Relaxed structures: P-3m1 MgCl2(0001) on P63/mmc WS2(0001)

3 cells of MgCl2(0001) on 4 of WS2(0001), with [01-10] along [11-20]; the film is strained by +1.2% and +1.2% in the plane and −0.6% along its normal. The learned potential PET-MAD placed the film on the substrate, for up to three pairs of terminations. DFT then relaxed up to 6 Å on each side of the interface, with the rest of the substrate held and the rest of the film rigid, and the same atoms of each slab alone.

The interface (24 Cl, 12 Mg, 32 S and 16 W atoms), relaxed in r2SCAN+rVV10:
84
Lattice="6.3348 0 0 -3.1674 5.4861 0 0 0 60.48" pbc="T T F"
S 1.585 0.913 7.675
S 4.752 0.913 7.675
S 0.001 3.656 7.675
S 3.169 3.656 7.675
W -0.001 1.827 9.237
W 3.167 1.827 9.237
W -1.584 4.57 9.237
W 1.583 4.57 9.237
S 1.584 0.914 10.799
S 4.751 0.914 10.799
S 0 3.657 10.799
S 3.168 3.657 10.799
S 0 1.829 13.852
S 3.167 1.829 13.852
S -1.584 4.572 13.852
S 1.584 4.572 13.852
W 1.584 0.914 15.414
W 4.751 0.914 15.414
W 0 3.657 15.414
W 3.167 3.657 15.414
S 0 1.829 16.976
S 3.167 1.829 16.976
S -1.584 4.572 16.976
S 1.584 4.572 16.976
S 1.584 0.914 20.062
S 4.751 0.914 20.062
S 0 3.657 20.062
S 3.167 3.657 20.062
W 0 1.829 21.624
W 3.167 1.829 21.624
W -1.584 4.572 21.624
W 1.584 4.572 21.624
S 1.584 0.914 23.185
S 4.751 0.914 23.185
S 0 3.657 23.185
S 3.167 3.657 23.185
S 0 1.83 26.252
S 3.166 1.829 26.25
S -1.581 4.571 26.251
S 1.585 4.575 26.251
W 1.582 0.913 27.814
W 4.751 0.918 27.814
W 0.004 3.658 27.814
W 3.168 3.659 27.812
S 0 1.83 29.381
S 3.161 1.83 29.373
S -1.58 4.568 29.375
S 1.588 4.577 29.375
Cl 0.951 0 32.732
Cl 4.132 1.823 32.736
Cl 0.95 3.646 32.732
Mg 2.01 1.823 34.085
Mg -1.155 3.651 34.087
Mg 2.012 5.481 34.087
Cl -0.099 1.823 35.447
Cl 3.067 3.651 35.439
Cl -0.101 5.481 35.44
Cl 4.126 1.82 38.516
Cl 0.959 3.649 38.516
Cl -2.209 5.478 38.516
Mg 2.015 1.821 39.866
Mg -1.153 3.649 39.866
Mg 2.015 5.478 39.866
Cl -0.097 1.82 41.216
Cl 3.07 3.649 41.216
Cl -0.097 5.477 41.216
Cl 4.126 1.82 44.326
Cl 0.959 3.649 44.326
Cl -2.209 5.478 44.326
Mg 2.015 1.821 45.676
Mg -1.153 3.649 45.676
Mg 2.015 5.478 45.676
Cl -0.097 1.82 47.027
Cl 3.07 3.649 47.027
Cl -0.097 5.477 47.027
Cl 4.124 1.819 50.114
Cl 0.956 3.647 50.114
Cl -2.211 5.476 50.114
Mg 2.011 1.819 51.463
Mg -1.157 3.648 51.463
Mg 2.011 5.477 51.463
Cl -0.098 1.82 52.826
Cl 3.069 3.649 52.826
Cl -0.098 5.477 52.826

The strained slab of P-3m1 MgCl2(0001) alone (24 Cl and 12 Mg atoms), relaxed in r2SCAN+rVV10:
36
Lattice="6.3348 0 0 -3.1674 5.4861 0 0 0 33.6" pbc="T T F"
Cl 4.122 1.823 6.755
Cl 0.955 3.649 6.755
Cl -2.216 5.48 6.755
Mg 2.009 1.824 8.118
Mg -1.159 3.654 8.117
Mg 2.008 5.481 8.117
Cl -0.102 1.824 9.467
Cl 3.067 3.652 9.468
Cl -0.102 5.48 9.468
Cl 4.128 1.818 12.535
Cl 0.96 3.647 12.535
Cl -2.207 5.476 12.535
Mg 2.017 1.819 13.885
Mg -1.151 3.647 13.885
Mg 2.017 5.476 13.885
Cl -0.096 1.818 15.236
Cl 3.072 3.647 15.236
Cl -0.096 5.475 15.236
Cl 4.128 1.818 18.345
Cl 0.96 3.647 18.345
Cl -2.207 5.476 18.345
Mg 2.017 1.819 19.695
Mg -1.151 3.647 19.695
Mg 2.017 5.476 19.695
Cl -0.096 1.818 21.046
Cl 3.072 3.647 21.046
Cl -0.096 5.475 21.046
Cl 4.125 1.817 24.134
Cl 0.958 3.645 24.134
Cl -2.21 5.474 24.134
Mg 2.013 1.817 25.483
Mg -1.155 3.646 25.483
Mg 2.013 5.475 25.483
Cl -0.097 1.818 26.845
Cl 3.071 3.647 26.845
Cl -0.097 5.475 26.845
